Relaxed structures: Fm-3m Al(100) on I-42d MgSiAs2(110)

16 cells of Al(100) on 3 of MgSiAs2(110), with [010] along [1-10]; the film is strained by +4.9% and +0.6% in the plane and −2.5% along its normal. The learned potential PET-MAD placed the film on the substrate, for up to three pairs of terminations. DFT then relaxed up to 6 Å on each side of the interface, with the rest of the substrate held and the rest of the film rigid, and the same atoms of each slab alone.

The interface (Al96As66Mg33Si33), relaxed in r2SCAN+rVV10:
228
Lattice="5.1411 6.5733 0 -15.1772 6.5733 0 0 0 48" pbc="T T F"
As -12.785 7.2 7.316
As -6.012 7.2 7.316
As 0.76 7.2 7.316
As -8.299 4.167 7.749
As -1.526 4.167 7.749
As -9.93 10.74 7.749
Mg -3.932 3.062 8.101
Mg -12.336 9.635 8.101
Mg -5.563 9.635 8.101
Si -14.68 6.445 8.195
Si -7.908 6.445 8.195
Si -1.135 6.445 8.195
As -0.99 0.911 9.644
As -9.395 7.484 9.644
As -2.622 7.484 9.644
Mg -11.855 6.581 9.733
Mg -5.082 6.581 9.733
Mg 1.69 6.581 9.733
Si -0.794 3.27 9.808
Si -9.198 9.843 9.808
Si -2.426 9.843 9.808
As -5.337 4.006 10.042
As 1.436 4.006 10.042
As -6.968 10.579 10.042
As -8.705 3.976 11.769
As -1.932 3.976 11.769
As -10.336 10.549 11.769
Si -4.179 3.285 11.946
Mg -8.422 6.568 11.925
Mg -1.65 6.568 11.925
Mg 5.123 6.568 11.925
Si -12.584 9.859 11.946
Si -5.811 9.859 11.946
As -12.744 7.508 12.056
As -5.971 7.508 12.056
As 0.802 7.508 12.056
As -5.16 4.227 13.86
As 1.613 4.227 13.86
As -6.792 10.8 13.86
Mg -7.589 3.287 14.01
Mg -0.816 3.287 14.01
Si -11.791 6.573 14.01
Si -5.018 6.573 14.01
Si 1.755 6.573 14.01
Mg -9.22 9.86 14.01
As -1.143 0.703 14.161
As -9.548 7.276 14.161
As -2.775 7.276 14.161
As -12.934 7.276 15.946
As -6.161 7.276 15.946
As 0.612 7.276 15.946
Si 0 0 16.096
Mg -4.202 3.287 16.096
Mg 2.571 3.287 16.096
Si -8.404 6.573 16.096
Si -1.632 6.573 16.096
Mg -5.834 9.86 16.096
As -8.546 4.227 16.247
As -1.774 4.227 16.247
As -10.178 10.8 16.247
As -0.958 0.94 18.032
As -9.362 7.513 18.032
As -2.59 7.513 18.032
Si -7.589 3.287 18.183
Si -0.816 3.287 18.183
Mg -11.791 6.573 18.183
Mg -5.018 6.573 18.183
Mg 1.755 6.573 18.183
Si -9.22 9.86 18.183
As -5.346 3.99 18.333
As 1.427 3.99 18.333
As -6.977 10.563 18.333
As -8.732 3.99 20.118
As -1.959 3.99 20.118
As -10.363 10.563 20.118
Mg 0 0 20.269
Si -4.202 3.287 20.269
Si 2.571 3.287 20.269
Mg -8.404 6.573 20.269
Mg -1.632 6.573 20.269
Si -5.834 9.86 20.269
As -12.749 7.513 20.419
As -5.976 7.513 20.419
As 0.797 7.513 20.419
As -5.16 4.227 22.205
As 1.613 4.227 22.205
As -6.792 10.8 22.205
Mg -7.589 3.287 22.355
Mg -0.816 3.287 22.355
Si -11.791 6.573 22.355
Si -5.018 6.573 22.355
Si 1.755 6.573 22.355
Mg -9.22 9.86 22.355
As -1.143 0.703 22.506
As -9.548 7.276 22.506
As -2.775 7.276 22.506
As 0.589 7.309 24.249
As -12.923 7.281 24.296
As -6.159 7.274 24.311
Mg -4.209 3.309 24.445
Si -8.412 6.571 24.447
Si -1.627 6.561 24.421
Si -10.016 13.136 24.416
Mg 2.577 3.293 24.458
Mg -5.854 9.873 24.467
As -8.562 4.227 24.599
As -1.777 4.219 24.599
As -10.158 10.797 24.609
As -0.986 0.932 26.311
Mg 1.736 6.533 26.412
As -9.383 7.541 26.371
As -2.56 7.514 26.355
Si -7.57 3.287 26.513
Si -0.821 3.265 26.535
Mg -4.966 6.536 26.522
Mg -11.858 6.67 26.613
Si -9.166 9.892 26.553
As -5.348 3.97 26.692
As 1.393 4.002 26.689
As -6.939 10.646 26.722
As -2.051 4.028 28.453
Mg 4.92 6.51 28.544
Mg -1.423 6.618 28.481
Mg -8.22 6.728 28.527
As -10.383 10.471 28.531
Si -4.273 3.151 28.626
As -8.627 4.008 28.55
Si -5.817 10.007 28.71
Si 2.334 3.428 28.782
As 1.195 7.367 28.803
As -5.736 7.538 28.81
As -12.859 7.642 28.876
Al 0.505 3.917 30.839
Al 3.057 7.196 30.807
Al -2.919 9.26 30.773
Al -9.125 11.203 30.828
Al -6.323 11.499 30.809
Al -5.282 3.288 30.893
Al -2.32 3.507 30.94
Al -5.627 6.027 30.91
Al 0.681 0.985 30.954
Al 3.241 4.391 31.005
Al -2.713 6.468 30.989
Al 0.065 6.765 30.98
Al -11.537 7.785 30.965
Al -8.835 8.312 30.975
Al -6.012 8.767 31.044
Al -8.615 5.589 31.076
Al -3.737 1.847 32.768
Al 2.002 2.667 32.811
Al -6.934 4.293 32.83
Al -4.013 4.732 32.834
Al 1.692 5.588 32.827
Al -4.311 7.607 32.84
Al -10.336 9.655 32.831
Al -4.642 10.445 32.81
Al -0.866 2.247 32.859
Al -1.174 5.115 32.86
Al 4.585 5.984 32.887
Al -12.893 6.355 32.864
Al -7.213 7.148 32.906
Al -1.448 8.021 32.887
Al -7.519 10.082 32.877
Al -10.054 6.757 33.005
Al 0.706 1.013 34.816
Al -5.303 3.087 34.778
Al -2.454 3.491 34.77
Al 0.416 3.894 34.772
Al 3.247 4.316 34.771
Al -11.333 5.106 34.811
Al -8.477 5.513 34.827
Al -5.588 5.948 34.782
Al -2.738 6.37 34.818
Al 0.102 6.781 34.793
Al 2.962 7.197 34.8
Al -11.643 8.009 34.817
Al -8.775 8.41 34.823
Al -5.918 8.83 34.776
Al -3.05 9.245 34.788
Al -9.079 11.289 34.798
Al -3.746 1.843 36.75
Al -0.885 2.254 36.75
Al 1.976 2.664 36.75
Al -6.897 4.308 36.75
Al -4.036 4.719 36.75
Al -1.175 5.129 36.75
Al 1.686 5.54 36.75
Al 4.547 5.951 36.75
Al -12.91 6.362 36.75
Al -10.049 6.773 36.75
Al -7.188 7.184 36.75
Al -4.327 7.594 36.75
Al -1.466 8.005 36.75
Al -10.34 9.648 36.75
Al -7.479 10.059 36.75
Al -4.617 10.47 36.75
Al 0.689 1.018 38.717
Al -5.324 3.072 38.717
Al -2.463 3.483 38.717
Al 0.398 3.893 38.717
Al 3.259 4.304 38.717
Al -11.337 5.126 38.717
Al -8.475 5.537 38.717
Al -5.614 5.948 38.717
Al -2.753 6.358 38.717
Al 0.108 6.769 38.717
Al 2.969 7.18 38.717
Al -11.627 8.002 38.717
Al -8.766 8.412 38.717
Al -5.905 8.823 38.717
Al -3.044 9.234 38.717
Al -9.057 11.288 38.717
Al -3.749 1.838 40.706
Al -0.888 2.249 40.706
Al 1.973 2.66 40.706
Al -6.9 4.303 40.706
Al -4.039 4.714 40.706
Al -1.178 5.125 40.706
Al 1.683 5.536 40.706
Al 4.544 5.946 40.706
Al -12.913 6.357 40.706
Al -10.052 6.768 40.706
Al -7.191 7.179 40.706
Al -4.33 7.59 40.706
Al -1.469 8.001 40.706
Al -10.343 9.644 40.706
Al -7.482 10.055 40.706
Al -4.62 10.466 40.706

The strained slab of Fm-3m Al(100) alone (Al96), relaxed in r2SCAN+rVV10:
96
Lattice="5.1411 6.5733 0 -15.1772 6.5733 0 0 0 23.04" pbc="T T F"
Al 0.686 1.032 6.576
Al -5.329 3.086 6.577
Al -2.468 3.497 6.576
Al 0.393 3.907 6.576
Al 3.256 4.317 6.577
Al -11.344 5.136 6.578
Al -8.481 5.546 6.576
Al -5.619 5.963 6.576
Al -2.756 6.372 6.577
Al 0.104 6.783 6.575
Al 2.963 7.193 6.577
Al -11.632 8.016 6.576
Al -8.774 8.422 6.576
Al -5.912 8.834 6.577
Al -3.051 9.245 6.577
Al -9.063 11.301 6.577
Al -3.751 1.854 8.565
Al -0.891 2.264 8.563
Al 1.971 2.676 8.565
Al -6.903 4.32 8.563
Al -4.041 4.731 8.564
Al -1.181 5.141 8.564
Al 1.68 5.551 8.563
Al 4.54 5.962 8.563
Al -12.916 6.372 8.563
Al -10.056 6.782 8.563
Al -7.195 7.194 8.564
Al -4.332 7.606 8.565
Al -1.472 8.017 8.563
Al -10.346 9.659 8.565
Al -7.485 10.069 8.563
Al -4.623 10.481 8.565
Al 0.686 1.035 10.528
Al -5.327 3.09 10.528
Al -2.464 3.5 10.528
Al 0.396 3.91 10.527
Al 3.257 4.322 10.528
Al -11.34 5.143 10.528
Al -8.478 5.555 10.528
Al -5.617 5.965 10.528
Al -2.756 6.376 10.528
Al 0.105 6.786 10.528
Al 2.967 7.196 10.528
Al -11.629 8.019 10.528
Al -8.768 8.43 10.528
Al -5.908 8.841 10.528
Al -3.045 9.252 10.528
Al -9.058 11.305 10.527
Al -3.75 1.859 12.509
Al -0.888 2.27 12.509
Al 1.973 2.68 12.509
Al -6.901 4.324 12.509
Al -4.04 4.735 12.509
Al -1.179 5.145 12.509
Al 1.682 5.556 12.509
Al 4.543 5.967 12.509
Al -12.914 6.378 12.509
Al -10.053 6.789 12.509
Al -7.192 7.199 12.509
Al -4.331 7.61 12.509
Al -1.47 8.021 12.509
Al -10.343 9.664 12.509
Al -7.482 10.075 12.509
Al -4.621 10.486 12.509
Al 0.685 1.034 14.476
Al -5.328 3.088 14.476
Al -2.467 3.499 14.476
Al 0.395 3.909 14.476
Al 3.256 4.32 14.476
Al -11.34 5.142 14.476
Al -8.479 5.553 14.476
Al -5.618 5.964 14.476
Al -2.757 6.374 14.476
Al 0.104 6.785 14.476
Al 2.965 7.196 14.476
Al -11.631 8.018 14.476
Al -8.77 8.428 14.476
Al -5.909 8.839 14.476
Al -3.048 9.25 14.476
Al -9.06 11.304 14.476
Al -3.753 1.854 16.465
Al -0.891 2.265 16.465
Al 1.97 2.676 16.465
Al -6.904 4.319 16.465
Al -4.043 4.73 16.465
Al -1.182 5.141 16.465
Al 1.679 5.552 16.465
Al 4.54 5.962 16.465
Al -12.917 6.373 16.465
Al -10.056 6.784 16.465
Al -7.195 7.195 16.465
Al -4.334 7.606 16.465
Al -1.473 8.017 16.465
Al -10.346 9.66 16.465
Al -7.485 10.071 16.465
Al -4.624 10.482 16.465
